Relaxed surfaces of Ga3Mn4Fe2 (I4/mmm)

Miller indices refer to the conventional cell with roughly a = 2.8 Å, c = 31.4 Å. A slab's termination, or an adsorbate's site, needn't be the most stable one. Unless it was free, the lattice is the bulk crystal's, which may come from another functional.

A (109) slab (10 Fe, 15 Ga and 20 Mn atoms), relaxed in r2SCAN:
45
Lattice="2.7322 0 0 -1.3661 20.6034 0 0 0 23.0978" pbc="T T F"
Ga 1.366 15.69 6.858
Ga 1.366 20.31 6.907
Ga 1.366 11.005 6.96
Mn 0 13.342 7.016
Mn 0 17.994 7.007
Mn 0 4.077 7.119
Mn 1.366 6.592 7.173
Fe 1.366 1.817 7.376
Fe 0 8.827 7.475
Ga 1.366 14.107 9.222
Mn 0 16.375 9.268
Ga 1.366 18.682 9.266
Fe 1.366 0.272 9.351
Mn 0 2.579 9.411
Mn 1.366 4.956 9.359
Fe 0 7.252 9.441
Mn 0 11.815 9.373
Ga 1.366 9.547 9.477
Mn 0 14.715 11.444
Mn 0 0.941 11.532
Ga 1.366 12.453 11.549
Ga 1.366 17.032 11.474
Fe 0 19.271 11.503
Mn 1.366 3.361 11.566
Fe 0 5.634 11.596
Ga 1.366 7.874 11.626
Mn 0 10.19 11.655
Ga 1.366 15.358 13.623
Mn 1.366 1.722 13.687
Fe 0 4.03 13.748
Mn 0 13.09 13.725
Fe 0 17.652 13.66
Mn 1.366 19.949 13.739
Ga 1.366 6.223 13.833
Mn 0 8.53 13.832
Ga 1.366 10.797 13.877
Fe 0 16.078 15.625
Fe 0 2.484 15.723
Mn 1.366 18.313 15.928
Mn 1.366 0.224 15.978
Mn 0 6.91 16.092
Mn 0 11.562 16.083
Ga 1.366 13.9 16.139
Ga 1.366 4.594 16.192
Ga 1.366 9.215 16.242
